Relaxed point defects in Li2ZnF4 (P4122)

Each is one defect in a periodic cell, named by the atoms that it adds and removes. Nearby atoms may have rearranged, and its site needn't be the most stable one. Unless it was free, the lattice is the bulk crystal's, which may come from another functional.

Mg in place of one Li atom (F64Li31MgZn16, charge -1), loosely relaxed in r2SCAN:
112
Lattice="5.8788 5.8788 -8.3001 5.8788 -5.8788 -8.3001 -5.8788 5.8788 -8.3001" pbc="T T T"
F 5.843 4.451 -22.755
Li 4.496 5.859 -22.764
F 4.426 3.077 -20.796
F 4.441 5.862 -20.836
F 7.347 3.068 -20.733
Li 5.889 4.56 -20.749
Li 4.406 7.347 -19.694
F 5.92 4.45 -18.781
Zn 7.231 2.945 -18.674
F 2.856 4.469 -18.705
F 5.908 1.446 -18.593
F 8.696 1.461 -18.639
F 2.813 7.36 -18.638
Li 4.443 4.437 -17.643
F 1.446 5.92 -16.686
Li 5.876 1.321 -16.605
Zn 3.026 1.373 -16.646
Zn 8.724 1.368 -16.564
F 1.378 2.805 -16.599
F 4.464 2.849 -16.59
F 7.303 2.847 -16.619
Zn 2.94 7.23 -16.599
F 1.466 8.702 -16.629
F 4.456 -0.002 -16.508
F 10.338 0.043 -16.52
F 4.433 5.923 -16.512
Li 7.315 4.435 -15.563
Li 1.457 4.444 -15.546
Li 1.484 10.265 -15.547
F -0.029 1.431 -14.646
F 5.851 1.446 -14.617
F 3.062 1.461 -14.563
F -0.023 7.338 -14.623
F 3.056 7.358 -14.559
F 3.062 -1.472 -14.499
F 8.951 -1.448 -14.515
Li 4.555 0.004 -14.525
F 8.931 1.433 -14.513
Zn 4.524 2.945 -14.535
Zn -1.417 2.973 -14.469
F 3.051 4.431 -14.503
Li -1.324 5.893 -14.53
Li 4.551 5.885 -14.527
Zn -1.346 8.822 -14.53
F 5.844 -1.448 -14.434
F -0.041 4.432 -14.426
F 5.839 4.446 -14.425
Li 1.496 1.476 -13.476
Li 7.318 1.48 -13.466
Li 1.469 7.352 -13.487
F -1.443 5.86 -12.552
F 4.411 -2.819 -12.483
F 7.347 -2.805 -12.476
Li 5.879 -1.316 -12.458
Zn 8.817 -1.335 -12.455
F 4.428 -0.026 -12.539
F 4.411 3.068 -12.476
Zn 2.937 4.527 -12.462
Li 5.866 4.558 -12.459
F 4.421 5.86 -12.538
Zn 2.941 -1.351 -12.448
F 1.455 -0.02 -12.371
F 7.322 -0.018 -12.359
F -1.471 3.073 -12.432
F 1.465 3.058 -12.425
F 7.337 3.074 -12.414
Li 0 4.564 -12.447
F 1.449 5.853 -12.367
Li 4.409 1.473 -11.422
Li -1.439 7.358 -11.444
Li 4.382 7.356 -11.435
F 5.92 -1.449 -10.479
F 0.033 4.43 -10.471
F 5.913 4.447 -10.455
Zn 7.304 -2.908 -10.433
F 2.827 -1.451 -10.404
Li 1.33 0.007 -10.379
Li 7.203 0.01 -10.376
Zn 1.35 2.939 -10.379
Zn 7.223 2.94 -10.379
F -3.073 4.423 -10.394
F 2.814 4.409 -10.41
Li 1.321 5.881 -10.384
F -3.05 7.296 -10.404
F 5.899 -4.452 -10.26
F 0.03 1.454 -10.284
F 2.822 1.477 -10.349
F 5.901 1.457 -10.286
Li 4.422 -1.438 -9.36
Li 4.394 4.383 -9.366
Li -1.459 4.402 -9.35
F 1.447 0.043 -8.393
F -4.471 5.923 -8.387
F 1.42 5.874 -8.397
Mg 5.882 -4.502 -8.303
F 4.487 -3.084 -8.299
Li 0 1.333 -8.303
Li 5.879 1.332 -8.304
Zn 2.939 1.353 -8.308
F -1.474 2.82 -8.275
F 1.47 2.819 -8.332
F 4.409 2.825 -8.278
F 4.432 0.04 -8.22
Li 1.456 4.398 -7.254
F -0.03 1.454 -6.323
F 3.066 1.483 -6.27
F 3.028 -1.418 -6.202
Zn -1.35 2.94 -6.228
Li 1.472 1.469 -5.211
Zn 2.937 -1.332 -4.149
F 1.432 -0.02 -4.075
Li 1.382 -0.021 -2.142
